Relaxed crystal structures

BaZn2SnBi (P4/nmm), relaxed in r2SCAN+rVV10:
{"group": "P4/nmm", "origin": 2, "cell": {"a": 4.926, "c": 10.946}, "sites": [["Ba", "2c", 0.25, 0.25, 0.2342], ["Zn", "2a", 0.75, 0.25, 0], ["Zn", "2c", 0.25, 0.25, 0.6394], ["Sn", "2c", 0.25, 0.25, 0.8779], ["Bi", "2b", 0.75, 0.25, 0.5]]}

BaZn2Sn2 (P4/nmm), relaxed in r2SCAN+rVV10:
{"group": "P4/nmm", "origin": 2, "cell": {"a": 4.735, "c": 11.208}, "sites": [["Ba", "2c", 0.25, 0.25, 0.2424], ["Zn", "2a", 0.75, 0.25, 0], ["Zn", "2c", 0.25, 0.25, 0.6347], ["Sn", "2c", 0.25, 0.25, 0.872], ["Sn", "2b", 0.75, 0.25, 0.5]]}

BaMg2Sn2 (P4/nmm), relaxed in r2SCAN+rVV10:
{"group": "P4/nmm", "origin": 2, "cell": {"a": 4.878, "c": 12.125}, "sites": [["Ba", "2c", 0.25, 0.25, 0.2521], ["Mg", "2a", 0.75, 0.25, 0], ["Mg", "2c", 0.25, 0.25, 0.6346], ["Sn", "2c", 0.25, 0.25, 0.865], ["Sn", "2b", 0.75, 0.25, 0.5]]}

BaMg2SnGe (P4/nmm), relaxed in r2SCAN+rVV10:
{"group": "P4/nmm", "origin": 2, "cell": {"a": 4.759, "c": 11.603}, "sites": [["Ba", "2c", 0.25, 0.25, 0.2404], ["Mg", "2a", 0.75, 0.25, 0], ["Mg", "2c", 0.25, 0.25, 0.6492], ["Ge", "2c", 0.25, 0.25, 0.8748], ["Sn", "2b", 0.75, 0.25, 0.5]]}

BaMgZnSn2 (P4/nmm), relaxed in r2SCAN+rVV10:
{"group": "P4/nmm", "origin": 2, "cell": {"a": 4.783, "c": 11.756}, "sites": [["Ba", "2c", 0.25, 0.25, 0.2595], ["Mg", "2a", 0.75, 0.25, 0], ["Zn", "2c", 0.25, 0.25, 0.6301], ["Sn", "2c", 0.25, 0.25, 0.8569], ["Sn", "2b", 0.75, 0.25, 0.5]]}

BaMg2PbSn (P4/nmm), relaxed in r2SCAN+rVV10:
{"group": "P4/nmm", "origin": 2, "cell": {"a": 4.928, "c": 12.157}, "sites": [["Ba", "2c", 0.25, 0.25, 0.2471], ["Mg", "2a", 0.75, 0.25, 0], ["Mg", "2c", 0.25, 0.25, 0.6381], ["Sn", "2c", 0.25, 0.25, 0.8674], ["Pb", "2b", 0.75, 0.25, 0.5]]}

SrMg2Sn2 (P4/nmm), relaxed in r2SCAN+rVV10:
{"group": "P4/nmm", "origin": 2, "cell": {"a": 4.776, "c": 12.106}, "sites": [["Sr", "2c", 0.25, 0.25, 0.2536], ["Mg", "2a", 0.75, 0.25, 0], ["Mg", "2c", 0.25, 0.25, 0.6361], ["Sn", "2c", 0.25, 0.25, 0.8619], ["Sn", "2b", 0.75, 0.25, 0.5]]}

BaMg2SnBi (P4/nmm), relaxed in r2SCAN+rVV10:
{"group": "P4/nmm", "origin": 2, "cell": {"a": 5.098, "c": 11.616}, "sites": [["Ba", "2c", 0.25, 0.25, 0.2493], ["Mg", "2a", 0.75, 0.25, 0], ["Mg", "2c", 0.25, 0.25, 0.6308], ["Sn", "2c", 0.25, 0.25, 0.869], ["Bi", "2b", 0.75, 0.25, 0.5]]}

BaMg2PbSn (P4/nmm), relaxed in r2SCAN+rVV10:
{"group": "P4/nmm", "origin": 2, "cell": {"a": 4.93, "c": 24.448}, "sites": [["Ba", "2c", 0.25, 0.25, 0.8687], ["Ba", "2c", 0.25, 0.25, 0.3778], ["Mg", "2a", 0.75, 0.25, 0], ["Mg", "4f", 0.75, 0.25, 0.2528], ["Mg", "2c", 0.25, 0.25, 0.5672], ["Pb", "2c", 0.25, 0.25, 0.0661], ["Sn", "2c", 0.25, 0.25, 0.1871], ["Sn", "2c", 0.25, 0.25, 0.6822], ["Pb", "2b", 0.75, 0.25, 0.5]]}

BaMg2PbSn (P4/nmm), relaxed in r2SCAN+rVV10:
{"group": "P4/nmm", "origin": 2, "cell": {"a": 4.891, "c": 12.497}, "sites": [["Ba", "2c", 0.25, 0.25, 0.7458], ["Mg", "2a", 0.75, 0.25, 0], ["Mg", "2b", 0.75, 0.25, 0.5], ["Pb", "2c", 0.25, 0.25, 0.1319], ["Sn", "2c", 0.25, 0.25, 0.3714]]}
